Relaxed point defects in Lu3Ga5O12 (Ia-3d)

Each is one defect in a periodic cell, named by the atoms that it adds and removes. Nearby atoms may have rearranged, and its site needn't be the most stable one. Unless it was free, the lattice is the bulk crystal's, which may come from another functional.

Cl in place of one O atom (ClGa20Lu12O47, charge -1), loosely relaxed in HSE06:
80
Lattice="6.0858 6.0858 -6.0858 6.0858 6.0858 6.0858 6.0858 -6.0858 -6.0858" pbc="T T T"
O 11.818 0.725 -10.359
Ga 10.637 -0.012 -9.192
O 13.384 2.347 -8.818
O 9.479 1.179 -8.452
Ga 12.192 3.048 -7.609
O 8.341 3.131 -7.306
O 7.926 -0.318 -6.749
O 6.766 -4.283 -6.451
O 11.514 1.838 -6.39
O 12.899 4.28 -6.444
Ga 12.135 -0.029 -6.265
Ga 9.04 4.649 -6.301
Ga 9.147 -1.515 -6.074
Ga 6.072 -0.023 -6.071
Lu 9.13 1.542 -6.053
Lu 15.219 4.559 -6.094
Ga 6.077 6.055 -6.051
O 6.735 1.789 -5.717
O 10.392 -0.32 -5.398
O 14.027 6.422 -5.397
O 7.876 5.761 -5.259
O 9.778 3.457 -4.962
O 8.426 -2.721 -4.894
O 14.548 2.777 -4.917
Lu 6.075 -3.059 -4.578
Ga 6.095 3.032 -4.551
Lu 12.09 3.261 -4.604
O 6.4 -0.717 -4.251
O 11.892 5.456 -4.227
Cl 12.852 0.711 -4.127
O 8.813 1.216 -3.758
O 15.514 4.873 -3.75
O 9.48 7.31 -3.743
O 4.891 2.357 -3.365
O 7.307 3.72 -3.361
O 13.351 8.406 -3.409
Ga 7.604 0.012 -3.08
Ga 15.21 3.048 -3.06
Ga 9.128 3.079 -3.09
Lu 7.63 6.084 -3.081
Ga 15.214 9.08 -3.055
Lu 10.607 -0.051 -2.976
Lu 4.57 0.011 -3.023
Ga 10.652 6.101 -3.041
Lu 13.708 6.099 -3.001
O 10.94 2.379 -2.775
O 4.878 -2.381 -2.701
O 13.356 3.76 -2.735
O 8.789 -1.211 -2.374
O 9.467 4.885 -2.366
O 2.822 1.3 -2.342
O 6.457 0.734 -1.862
O 5.76 5.375 -1.923
O 11.845 6.757 -1.811
Ga 12.163 3.02 -1.55
Lu 6.085 3.025 -1.541
Lu 12.135 9.066 -1.51
O 8.454 2.742 -1.22
O 3.763 3.422 -1.213
O 9.81 8.793 -1.233
O 10.324 0.333 -0.696
O 7.917 6.417 -0.739
O 4.423 -0.284 -0.595
O 11.482 4.233 -0.334
Ga 6.153 0.067 0.003
Lu 3.08 1.505 -0.043
Ga 9.128 1.538 -0.025
Lu 9.11 4.572 0.039
Ga 9.11 7.61 0
O 5.424 1.887 0.31
O 6.77 4.281 0.272
O 11.439 10.318 0.379
O 10.315 6.404 0.69
O 9.837 2.692 1.199
Ga 6.092 3.096 1.506
O 8.806 4.79 2.339
O 4.848 3.73 2.689
Ga 3.037 3.029 3.017
Ga 8.016 5.648 3.879
O 6.223 5.281 4.303

Ta in place of one Ga atom (Ga19Lu12O48Ta, charge +2), loosely relaxed in r2SCAN:
80
Lattice="6.0858 6.0858 -6.0858 6.0858 6.0858 6.0858 6.0858 -6.0858 -6.0858" pbc="T T T"
O 11.827 0.66 -10.331
Ga 10.622 -0.03 -9.067
O 13.381 2.331 -8.811
O 9.45 1.214 -8.427
Ga 12.17 3.023 -7.606
O 8.413 3.379 -7.309
O 7.907 -0.324 -6.793
O 6.744 -4.243 -6.434
O 11.467 1.819 -6.411
O 12.866 4.247 -6.416
Ga 9.11 -1.519 -6.09
Ga 6.087 0 -6.087
Lu 9.126 1.517 -6.095
Ga 9.194 4.536 -6.119
Lu 15.123 4.527 -6.088
O 6.782 1.825 -5.779
O 10.334 -0.329 -5.395
O 7.93 5.741 -5.431
O 13.998 6.396 -5.391
O 8.417 -2.725 -4.881
O 14.51 2.705 -4.875
O 9.832 3.364 -4.873
Lu 12.164 3.04 -4.572
Lu 6.088 -2.951 -4.526
Ga 6.118 2.979 -4.536
O 12.481 0.696 -4.262
O 11.849 5.381 -4.268
O 6.417 -0.693 -4.249
O 8.791 1.214 -3.751
O 15.55 4.865 -3.762
O 9.448 7.293 -3.757
O 4.873 2.339 -3.365
O 7.309 3.76 -3.38
O 13.386 8.423 -3.382
Lu 10.607 0 -3.139
Ga 10.654 6.084 -3.064
Ga 3.045 -3.044 -3.045
Lu 4.573 0.007 -3.04
Ga 7.606 0.003 -3.024
Ga 3.045 3.043 -3.045
Ga 9.13 3.044 -3.044
Lu 7.647 6.087 -2.952
Lu 13.69 6.079 -3.049
O 4.875 -2.337 -2.707
O 10.952 2.326 -2.711
O 13.387 3.745 -2.725
O 8.81 -1.207 -2.331
O 2.709 1.221 -2.328
O 9.467 4.874 -2.338
O 6.412 0.707 -1.82
O 5.779 5.39 -1.828
O 11.844 6.778 -1.84
Ga 12.142 3.107 -1.553
Lu 12.173 9.036 -1.564
Lu 6.096 3.048 -1.521
O 8.427 2.724 -1.215
O 3.75 3.38 -1.214
O 9.843 8.811 -1.208
O 4.263 -0.308 -0.698
O 10.331 0.346 -0.661
O 7.926 6.415 -0.694
O 11.478 4.26 -0.31
Ta 0 -0.001 -0.001
Ga 6.087 0 -0.002
Lu 3.138 1.56 -0.001
Ga 9.067 1.551 0.029
Lu 9.136 4.568 0.007
Ga 6.086 6.085 -0.002
Ga 9.151 7.605 0.001
O 5.395 1.84 0.327
O 6.793 4.266 0.322
O 11.517 10.329 0.345
O 10.353 6.41 0.704
O 9.846 2.708 1.22
Ga 6.09 3.063 1.518
O 8.811 4.871 2.339
O 4.879 3.756 2.722
Ga 3.045 3.043 3.042
Ga 7.638 6.116 2.977
O 6.432 5.429 4.241

Ta in place of one Ga atom (Ga19Lu12O48Ta, charge +1, atomic moments summing to 0.8 μB), loosely relaxed in r2SCAN:
80
Lattice="6.0858 6.0858 -6.0858 6.0858 6.0858 6.0858 6.0858 -6.0858 -6.0858" pbc="T T T"
O 11.885 0.709 -10.241
Ga 10.639 -0.007 -9.075
Ga 9.13 3.039 -9.131
O 13.4 2.353 -8.791
O 9.437 1.213 -8.417
Ga 12.171 3.031 -7.605
O 8.416 3.389 -7.303
O 7.904 -0.333 -6.79
O 6.747 -4.253 -6.445
O 11.465 1.818 -6.424
O 12.872 4.248 -6.412
Ga 9.112 -1.529 -6.093
Lu 9.123 1.519 -6.095
Ga 9.168 4.552 -6.089
Lu 15.143 4.552 -6.108
O 6.785 1.826 -5.782
O 10.328 -0.331 -5.397
O 13.99 6.404 -5.382
O 7.987 5.754 -5.31
O 8.413 -2.74 -4.89
O 14.522 2.72 -4.878
O 9.839 3.35 -4.878
Lu 12.166 3.028 -4.573
Lu 6.087 -2.996 -4.529
Ga 6.114 2.979 -4.538
O 6.406 -0.701 -4.253
O 12.494 0.711 -4.282
O 11.844 5.378 -4.268
O 8.789 1.216 -3.754
O 15.558 4.873 -3.752
O 9.471 7.307 -3.728
O 4.873 2.332 -3.362
O 7.302 3.741 -3.37
O 13.385 8.427 -3.376
Lu 10.627 -0.016 -3.106
Ga 10.658 6.075 -3.052
Lu 13.697 6.077 -3.054
Lu 4.563 0.003 -3.037
Ga 7.602 0.003 -3.039
Ga 9.13 3.04 -3.045
Lu 7.633 6.095 -2.986
O 4.875 -2.348 -2.715
O 10.958 2.337 -2.721
O 13.387 3.747 -2.729
O 8.79 -1.228 -2.363
O 2.701 1.205 -2.34
O 9.471 4.863 -2.336
O 6.416 0.701 -1.825
O 5.765 5.368 -1.81
O 11.854 6.779 -1.839
Ga 12.146 3.1 -1.553
Lu 12.172 9.076 -1.561
Lu 6.094 3.052 -1.519
O 8.421 2.728 -1.212
O 3.738 3.358 -1.214
O 9.848 8.819 -1.201
O 10.273 0.324 -0.781
O 4.269 -0.325 -0.709
O 7.931 6.41 -0.694
O 11.475 4.252 -0.309
Ga 6.087 -0.004 -0.004
Lu 3.115 1.526 0.017
Ga 9.092 1.527 -0.001
Lu 9.136 4.56 0.005
Ga 6.087 6.083 -0.003
Ga 12.173 6.082 -0.003
Ga 9.148 7.607 0.001
O 5.388 1.831 0.32
O 6.795 4.261 0.332
O 11.514 10.332 0.355
O 10.355 6.411 0.698
O 9.844 2.69 1.212
Ga 6.09 3.048 1.512
O 8.823 4.865 2.326
O 4.862 3.725 2.698
Ga 3.045 3.039 3.04
Ga 7.62 6.086 2.983
Ga 9.13 9.125 3.04
O 6.374 5.37 4.15
Ta 6.087 6.082 6.083

Ta in place of one Ga atom (Ga19Lu12O48Ta, atomic moments summing to 1.4 μB), loosely relaxed in r2SCAN:
80
Lattice="6.0858 6.0858 -6.0858 6.0858 6.0858 6.0858 6.0858 -6.0858 -6.0858" pbc="T T T"
O 11.823 0.711 -10.37
Ga 10.659 0.01 -9.134
O 13.346 2.37 -8.802
O 9.491 1.24 -8.432
Ga 12.145 3.06 -7.602
O 8.448 3.367 -7.308
O 7.97 -0.318 -6.761
O 6.781 -4.25 -6.418
O 11.456 1.855 -6.393
O 12.886 4.259 -6.427
Ga 9.167 -1.523 -6.075
Ga 6.131 0.004 -6.068
Ga 12.172 0.023 -6.072
Lu 9.14 1.534 -6.083
Ga 9.135 4.572 -6.095
Lu 15.226 4.567 -6.096
O 6.799 1.842 -5.755
O 10.364 -0.316 -5.368
O 7.886 5.737 -5.422
O 14.057 6.42 -5.419
O 8.424 -2.7 -4.876
O 14.534 2.733 -4.873
O 9.84 3.415 -4.846
Lu 6.081 -3.034 -4.576
Ga 6.059 3.041 -4.579
Lu 12.198 3.055 -4.553
O 6.418 -0.693 -4.257
O 12.037 5.39 -4.26
O 12.501 0.732 -4.241
O 8.807 1.214 -3.756
O 9.276 7.291 -3.764
O 15.578 4.862 -3.748
O 4.866 2.335 -3.368
O 7.261 3.73 -3.378
O 13.414 8.45 -3.396
Ga 9.089 -3.014 -3.046
Lu 4.563 0.007 -3.048
Ga 7.613 0.009 -3.048
Lu 10.662 0.006 -3.048
Ga 3.056 3.037 -3.035
Ga 9.091 3.027 -3.048
Lu 7.515 6.091 -3.049
Ta 10.665 6.091 -3.048
Lu 13.802 6.093 -3.047
O 4.867 -2.319 -2.728
O 10.942 2.367 -2.714
O 13.415 3.739 -2.699
O 8.806 -1.198 -2.341
O 2.722 1.207 -2.333
O 9.275 4.894 -2.33
O 6.418 0.708 -1.838
O 5.737 5.392 -1.814
O 12.035 6.798 -1.835
Lu 6.079 3.049 -1.52
Ga 12.174 3.057 -1.528
Lu 12.197 9.132 -1.542
O 8.423 2.713 -1.219
O 3.759 3.359 -1.203
O 9.838 8.773 -1.247
O 4.278 -0.326 -0.697
O 10.365 0.33 -0.727
O 7.885 6.448 -0.675
O 11.474 4.283 -0.346
Ga 6.133 0.01 -0.027
Lu 3.025 1.514 -0.001
Ga 9.168 1.537 -0.02
Lu 9.11 4.584 -0.01
Ga 9.133 7.613 -0.001
O 5.389 1.818 0.336
O 6.78 4.266 0.322
O 11.457 10.332 0.298
O 10.362 6.426 0.687
O 9.846 2.741 1.194
Ga 6.087 3.044 1.518
O 8.806 4.894 2.322
O 4.855 3.733 2.704
Ga 9.141 3.065 3.025
Ga 7.612 6.095 3.037
O 6.416 5.37 4.23
Ga 6.086 6.079 6.06

Ta in place of one Ga atom (Ga19Lu12O48Ta, charge +2), relaxed in HSE06:
80
Lattice="6.0858 6.0858 -6.0858 6.0858 6.0858 6.0858 6.0858 -6.0858 -6.0858" pbc="T T T"
O 11.824 0.639 -10.339
Ga 10.62 -0.031 -9.068
O 13.377 2.339 -8.812
O 9.45 1.212 -8.435
Ga 12.169 3.024 -7.607
O 8.421 3.378 -7.308
O 7.909 -0.326 -6.786
O 6.725 -4.251 -6.437
O 11.475 1.821 -6.414
O 12.861 4.245 -6.418
Ga 9.111 -1.519 -6.092
Ga 6.087 0 -6.087
Lu 9.125 1.516 -6.097
Ga 9.193 4.533 -6.119
Lu 15.12 4.533 -6.092
O 6.775 1.826 -5.773
O 7.921 5.738 -5.451
O 10.332 -0.331 -5.399
O 13.998 6.402 -5.4
O 8.426 -2.725 -4.884
O 14.519 2.707 -4.877
O 9.825 3.363 -4.876
Lu 12.163 3.038 -4.572
Lu 6.091 -2.947 -4.533
Ga 6.119 2.98 -4.534
O 12.487 0.688 -4.262
O 11.847 5.389 -4.267
O 6.419 -0.687 -4.247
O 15.55 4.866 -3.754
O 8.794 1.21 -3.743
O 9.448 7.29 -3.748
O 4.876 2.348 -3.365
O 7.307 3.752 -3.379
O 13.382 8.431 -3.38
Lu 10.617 -0.004 -3.141
Ga 10.654 6.082 -3.064
Lu 13.689 6.077 -3.05
Ga 3.045 -3.043 -3.045
Lu 4.572 0.009 -3.039
Ga 7.607 0.004 -3.025
Ga 3.045 3.043 -3.045
Ga 9.13 3.043 -3.045
Lu 7.641 6.09 -2.949
O 4.878 -2.345 -2.709
O 10.953 2.334 -2.711
O 13.384 3.738 -2.725
O 8.812 -1.204 -2.34
O 2.71 1.22 -2.336
O 9.466 4.877 -2.347
O 6.414 0.698 -1.823
O 5.772 5.398 -1.827
O 11.841 6.773 -1.843
Ga 12.141 3.106 -1.555
Lu 12.169 9.032 -1.556
Lu 6.097 3.048 -1.519
O 8.435 2.723 -1.213
O 3.741 3.379 -1.212
O 9.834 8.811 -1.205
O 4.262 -0.315 -0.69
O 7.928 6.417 -0.69
O 10.339 0.349 -0.64
O 11.485 4.261 -0.317
Ta 0.001 0 -0.001
Ga 6.087 0 -0.002
Lu 3.141 1.554 0.003
Ga 9.067 1.554 0.03
Lu 9.136 4.569 0.008
Ga 6.087 6.086 -0.002
Ga 9.15 7.605 0.003
O 5.4 1.842 0.33
O 6.784 4.265 0.325
O 11.536 10.337 0.347
O 10.351 6.412 0.696
O 9.839 2.709 1.218
Ga 6.091 3.062 1.518
O 8.81 4.875 2.346
O 4.883 3.747 2.724
Ga 3.044 3.043 3.041
Ga 7.64 6.118 2.978
O 6.436 5.449 4.249

Ta in place of one Ga atom (Ga19Lu12O48Ta, charge +1, atomic moments summing to 0.8 μB), relaxed in HSE06:
80
Lattice="6.0858 6.0858 -6.0858 6.0858 6.0858 6.0858 6.0858 -6.0858 -6.0858" pbc="T T T"
O 11.874 0.698 -10.254
Ga 10.638 -0.008 -9.077
O 13.398 2.359 -8.793
O 9.441 1.212 -8.426
Ga 12.172 3.031 -7.608
O 8.426 3.387 -7.3
O 7.909 -0.334 -6.782
O 6.736 -4.249 -6.446
O 11.475 1.822 -6.424
O 12.864 4.246 -6.415
Ga 9.113 -1.529 -6.094
Lu 9.125 1.518 -6.096
Ga 9.171 4.55 -6.091
Lu 15.141 4.551 -6.104
Ta 6.087 6.082 -6.089
O 6.777 1.824 -5.776
O 10.328 -0.334 -5.404
O 13.992 6.406 -5.391
O 7.982 5.75 -5.334
O 8.42 -2.738 -4.894
O 14.526 2.716 -4.878
O 9.831 3.353 -4.879
Lu 12.164 3.028 -4.572
Lu 6.089 -2.994 -4.537
Ga 6.114 2.979 -4.538
O 6.411 -0.692 -4.251
O 12.495 0.7 -4.278
O 11.843 5.388 -4.265
O 8.788 1.212 -3.746
O 15.557 4.875 -3.743
O 9.468 7.304 -3.725
O 4.874 2.338 -3.364
O 7.301 3.732 -3.37
O 13.381 8.434 -3.375
Lu 10.626 -0.016 -3.107
Ga 10.655 6.078 -3.053
Lu 13.695 6.077 -3.053
Lu 4.564 0.002 -3.039
Ga 7.604 0 -3.039
Ga 9.13 3.039 -3.046
Lu 7.634 6.095 -2.984
O 4.879 -2.355 -2.716
O 10.959 2.346 -2.721
O 13.385 3.74 -2.727
O 8.791 -1.225 -2.367
O 2.702 1.203 -2.349
O 9.472 4.866 -2.346
O 6.417 0.691 -1.827
O 5.764 5.379 -1.813
O 11.849 6.77 -1.84
Ga 12.146 3.099 -1.553
Lu 12.171 9.073 -1.554
Lu 6.095 3.05 -1.519
O 8.429 2.726 -1.212
O 3.734 3.363 -1.214
O 9.84 8.817 -1.197
O 10.279 0.328 -0.757
O 4.267 -0.328 -0.7
O 7.932 6.413 -0.687
O 11.483 4.254 -0.315
Ga 6.087 -0.004 -0.003
Lu 3.119 1.528 0.013
Ga 9.09 1.529 0
Lu 9.135 4.561 0.005
Ga 6.087 6.082 -0.003
Ga 12.173 6.082 -0.003
Ga 9.147 7.608 0.002
O 5.396 1.833 0.324
O 6.784 4.257 0.333
O 11.525 10.328 0.356
O 10.351 6.412 0.69
O 9.834 2.692 1.209
Ga 6.088 3.048 1.517
O 8.819 4.866 2.334
O 4.862 3.72 2.702
Ga 3.044 3.039 3.04
Ga 9.13 3.039 3.04
Ga 7.621 6.087 2.985
Ga 9.13 9.125 3.04
O 6.386 5.38 4.162

Mo in place of one Ga atom (Ga19Lu12MoO48, charge +3), loosely relaxed in r2SCAN:
80
Lattice="6.0858 6.0858 -6.0858 6.0858 6.0858 6.0858 6.0858 -6.0858 -6.0858" pbc="T T T"
O 11.813 0.621 -10.392
Ga 10.613 -0.044 -9.067
O 13.371 2.319 -8.819
O 9.458 1.215 -8.435
Ga 12.167 3.016 -7.604
O 8.401 3.38 -7.316
O 7.905 -0.316 -6.794
O 6.7 -4.304 -6.448
O 11.466 1.817 -6.403
O 12.864 4.245 -6.419
Ga 9.102 -1.517 -6.093
Ga 6.087 -0.001 -6.088
Lu 9.128 1.514 -6.098
Ga 9.195 4.527 -6.133
Lu 15.094 4.515 -6.082
Mo 6.086 6.083 -6.085
O 6.77 1.836 -5.783
O 7.87 5.729 -5.474
O 10.332 -0.332 -5.396
O 14.008 6.391 -5.403
O 8.404 -2.735 -4.891
O 14.504 2.699 -4.874
O 9.825 3.371 -4.873
Lu 12.162 3.042 -4.575
Lu 6.08 -2.922 -4.513
Ga 6.134 2.977 -4.526
O 12.477 0.685 -4.25
O 11.858 5.38 -4.27
O 6.42 -0.691 -4.247
O 8.786 1.214 -3.757
O 15.552 4.858 -3.774
O 9.439 7.283 -3.768
O 4.873 2.347 -3.373
O 7.317 3.773 -3.381
O 13.386 8.417 -3.388
Lu 10.597 0.004 -3.166
Ga 10.657 6.081 -3.073
Ga 3.045 -3.043 -3.045
Lu 4.575 0.008 -3.042
Ga 7.603 0.006 -3.017
Ga 3.045 3.043 -3.045
Ga 9.13 3.044 -3.045
Lu 13.688 6.078 -3.048
Lu 7.657 6.081 -2.923
O 4.874 -2.331 -2.7
O 10.945 2.314 -2.71
O 13.387 3.737 -2.718
O 8.819 -1.197 -2.32
O 2.708 1.229 -2.316
O 9.474 4.874 -2.332
O 6.403 0.707 -1.818
O 5.782 5.402 -1.839
O 11.841 6.776 -1.842
Ga 12.128 3.108 -1.563
Lu 12.179 9.009 -1.575
Lu 6.097 3.047 -1.519
O 8.436 2.716 -1.216
O 3.755 3.386 -1.215
O 9.855 8.82 -1.198
O 4.252 -0.304 -0.686
O 7.928 6.417 -0.692
O 10.391 0.359 -0.617
O 11.49 4.249 -0.306
Ga 6.087 0.001 -0.002
Lu 3.166 1.57 -0.007
Ga 9.066 1.56 0.043
Lu 9.134 4.571 0.01
Ga 6.086 6.086 -0.002
Ga 9.159 7.602 0.004
O 5.398 1.843 0.329
O 6.794 4.269 0.313
O 11.561 10.392 0.362
O 10.356 6.401 0.705
O 9.858 2.707 1.227
Ga 6.093 3.071 1.515
O 8.803 4.871 2.347
O 4.889 3.767 2.731
Ga 3.044 3.043 3.041
Ga 7.647 6.13 2.977
O 6.445 5.472 4.302

Mo in place of one Ga atom (Ga19Lu12MoO48, charge +1, atomic moments summing to 1.9 μB), loosely relaxed in r2SCAN:
80
Lattice="6.0858 6.0858 -6.0858 6.0858 6.0858 6.0858 6.0858 -6.0858 -6.0858" pbc="T T T"
O 11.842 0.731 -10.284
Ga 10.632 -0.007 -9.088
O 13.389 2.348 -8.797
O 9.442 1.216 -8.422
Ga 12.17 3.033 -7.603
O 8.422 3.373 -7.302
O 7.91 -0.327 -6.789
O 6.773 -4.223 -6.409
O 11.468 1.823 -6.412
O 12.866 4.251 -6.411
Ga 9.119 -1.52 -6.088
Ga 6.087 0 -6.087
Lu 9.126 1.516 -6.091
Ga 9.181 4.545 -6.106
Lu 15.154 4.547 -6.097
O 6.782 1.829 -5.772
O 10.337 -0.326 -5.394
O 7.97 5.744 -5.373
O 13.992 6.403 -5.384
O 8.427 -2.72 -4.877
O 14.517 2.713 -4.875
O 9.836 3.359 -4.873
Lu 12.17 3.038 -4.571
Lu 6.094 -2.98 -4.529
Ga 6.102 3.002 -4.545
O 6.412 -0.688 -4.251
O 12.493 0.7 -4.263
O 11.846 5.381 -4.264
O 15.553 4.87 -3.757
O 8.798 1.214 -3.748
O 9.456 7.298 -3.745
O 4.872 2.339 -3.362
O 7.302 3.751 -3.375
O 13.387 8.425 -3.383
Lu 10.632 -0.008 -3.097
Ga 10.653 6.083 -3.056
Ga 3.044 -3.043 -3.045
Lu 4.568 0.004 -3.042
Ga 7.607 0.004 -3.034
Ga 3.045 3.043 -3.045
Ga 9.13 3.043 -3.045
Lu 7.628 6.095 -2.991
Lu 13.691 6.081 -3.048
O 4.873 -2.339 -2.707
O 10.957 2.334 -2.715
O 13.389 3.747 -2.727
O 8.804 -1.212 -2.345
O 2.707 1.216 -2.332
O 9.462 4.872 -2.342
O 6.413 0.705 -1.826
O 5.767 5.386 -1.826
O 11.848 6.774 -1.838
Lu 12.17 9.067 -1.561
Lu 6.09 3.048 -1.518
Ga 12.157 3.083 -1.544
O 8.424 2.727 -1.216
O 3.742 3.372 -1.214
O 9.833 8.807 -1.213
O 4.268 -0.316 -0.705
O 10.291 0.343 -0.716
O 7.922 6.414 -0.695
O 11.478 4.257 -0.316
Mo 0.002 0 -0.001
Ga 6.087 0 -0.002
Lu 3.106 1.539 0.007
Ga 9.079 1.541 0.017
Lu 9.133 4.571 0.001
Ga 6.087 6.086 -0.001
Ga 9.141 7.606 -0.002
O 5.393 1.835 0.322
O 6.79 4.263 0.323
O 11.488 10.311 0.321
O 10.35 6.413 0.7
O 9.838 2.714 1.213
Ga 6.089 3.053 1.513
O 8.818 4.87 2.333
O 4.871 3.738 2.707
Ga 3.045 3.043 3.041
Ga 7.628 6.094 2.998
O 6.419 5.356 4.196

Mo in place of one Ga atom (Ga19Lu12MoO48, charge -1, atomic moments summing to 3.5 μB), loosely relaxed in r2SCAN:
80
Lattice="6.0858 6.0858 -6.0858 6.0858 6.0858 6.0858 6.0858 -6.0858 -6.0858" pbc="T T T"
O 11.862 0.778 -10.239
Ga 10.644 0 -9.093
O 13.397 2.355 -8.794
O 9.44 1.215 -8.412
Ga 12.172 3.045 -7.608
O 8.426 3.375 -7.295
O 7.914 -0.331 -6.792
O 6.865 -4.15 -6.399
O 11.47 1.827 -6.418
O 12.869 4.253 -6.404
Ga 9.132 -1.52 -6.089
Ga 6.087 0 -6.088
Lu 9.125 1.522 -6.089
Ga 9.167 4.557 -6.088
Lu 15.19 4.554 -6.102
O 6.802 1.819 -5.767
O 10.341 -0.317 -5.391
O 13.992 6.406 -5.372
O 8.021 5.773 -5.308
O 8.442 -2.706 -4.864
O 14.511 2.717 -4.873
O 9.847 3.352 -4.873
Lu 6.1 -3.017 -4.554
Ga 6.087 3.006 -4.558
Lu 12.172 3.039 -4.567
O 6.404 -0.697 -4.255
O 12.491 0.716 -4.268
O 11.842 5.383 -4.26
O 8.804 1.215 -3.751
O 15.549 4.877 -3.749
O 9.467 7.31 -3.735
O 4.873 2.325 -3.353
O 7.295 3.746 -3.377
O 13.388 8.424 -3.372
Lu 10.639 -0.013 -3.071
Ga 3.044 -3.043 -3.045
Lu 4.566 0 -3.04
Ga 7.608 0.001 -3.047
Ga 3.044 3.043 -3.045
Ga 9.13 3.043 -3.044
Lu 7.621 6.1 -3.019
Ga 10.652 6.086 -3.043
Lu 13.694 6.086 -3.049
O 4.873 -2.338 -2.718
O 10.965 2.34 -2.713
O 13.387 3.761 -2.736
O 8.793 -1.224 -2.356
O 2.711 1.209 -2.34
O 9.457 4.871 -2.339
O 6.418 0.703 -1.829
O 5.769 5.371 -1.822
O 11.855 6.783 -1.834
Lu 6.089 3.047 -1.523
Ga 12.173 3.08 -1.532
Lu 12.16 9.104 -1.535
O 8.413 2.734 -1.215
O 3.75 3.369 -1.216
O 9.818 8.792 -1.226
O 10.238 0.313 -0.781
O 4.269 -0.319 -0.717
O 7.919 6.404 -0.698
O 11.458 4.267 -0.322
Mo 0.001 0 -0.002
Ga 6.088 0 -0.002
Lu 3.07 1.532 0.012
Ga 9.093 1.53 -0.001
Lu 9.136 4.565 0
Ga 6.087 6.086 -0.002
Ga 9.129 7.607 -0.001
O 5.391 1.833 0.315
O 6.79 4.259 0.329
O 11.395 10.237 0.31
O 10.346 6.417 0.703
O 9.834 2.711 1.207
Ga 6.089 3.042 1.519
O 8.82 4.871 2.324
O 4.863 3.732 2.704
Ga 3.044 3.043 3.041
Ga 7.617 6.086 3.005
O 6.398 5.309 4.15

Mo in place of one Ga atom (Ga19Lu12MoO48, atomic moments summing to 0.9 μB), loosely relaxed in r2SCAN:
80
Lattice="6.0858 6.0858 -6.0858 6.0858 6.0858 6.0858 6.0858 -6.0858 -6.0858" pbc="T T T"
O 11.861 0.767 -10.237
Ga 10.643 0.002 -9.088
O 13.396 2.357 -8.794
O 9.44 1.217 -8.415
Ga 12.172 3.042 -7.61
O 8.432 3.383 -7.294
O 7.914 -0.332 -6.787
O 6.866 -4.155 -6.406
O 11.472 1.827 -6.42
O 12.863 4.253 -6.409
Ga 9.13 -1.521 -6.089
Ga 6.087 0 -6.088
Lu 9.124 1.522 -6.088
Ga 9.167 4.56 -6.083
Lu 15.189 4.552 -6.101
O 6.797 1.82 -5.765
O 10.34 -0.32 -5.397
O 13.991 6.407 -5.376
O 8.022 5.777 -5.309
O 8.445 -2.706 -4.865
O 14.515 2.714 -4.871
O 9.844 3.355 -4.871
Lu 6.1 -3.022 -4.556
Ga 6.082 3.005 -4.557
Lu 12.173 3.04 -4.568
O 6.408 -0.693 -4.256
O 12.494 0.714 -4.27
O 11.84 5.386 -4.261
O 8.8 1.217 -3.747
O 15.552 4.879 -3.742
O 9.469 7.31 -3.73
O 4.871 2.328 -3.354
O 7.293 3.741 -3.381
O 13.388 8.429 -3.372
Lu 10.638 -0.013 -3.071
Ga 3.044 -3.043 -3.045
Lu 4.566 -0.001 -3.041
Ga 7.608 0.001 -3.046
Ga 3.045 3.043 -3.045
Ga 9.13 3.043 -3.044
Lu 7.623 6.099 -3.017
Ga 10.652 6.085 -3.044
Lu 13.694 6.087 -3.048
O 4.872 -2.343 -2.717
O 10.967 2.346 -2.709
O 13.39 3.758 -2.735
O 8.791 -1.223 -2.361
O 2.708 1.207 -2.348
O 9.46 4.869 -2.343
O 6.42 0.7 -1.829
O 5.767 5.372 -1.819
O 11.852 6.779 -1.833
Lu 6.088 3.047 -1.522
Ga 12.178 3.081 -1.532
Lu 12.16 9.109 -1.533
O 8.416 2.732 -1.218
O 3.745 3.371 -1.218
O 9.815 8.792 -1.225
O 10.238 0.309 -0.78
O 4.269 -0.321 -0.713
O 7.92 6.407 -0.692
O 11.463 4.266 -0.324
Mo 0.001 0 -0.002
Ga 6.088 0 -0.002
Lu 3.071 1.533 0.012
Ga 9.093 1.527 -0.006
Lu 9.135 4.565 -0.001
Ga 6.087 6.086 -0.002
Ga 9.131 7.607 -0.001
O 5.397 1.833 0.319
O 6.787 4.26 0.331
O 11.394 10.242 0.318
O 10.346 6.418 0.698
O 9.828 2.704 1.205
Ga 6.089 3.044 1.52
O 8.82 4.869 2.326
O 4.864 3.729 2.703
Ga 3.044 3.043 3.041
Ga 7.617 6.084 2.999
O 6.399 5.32 4.148
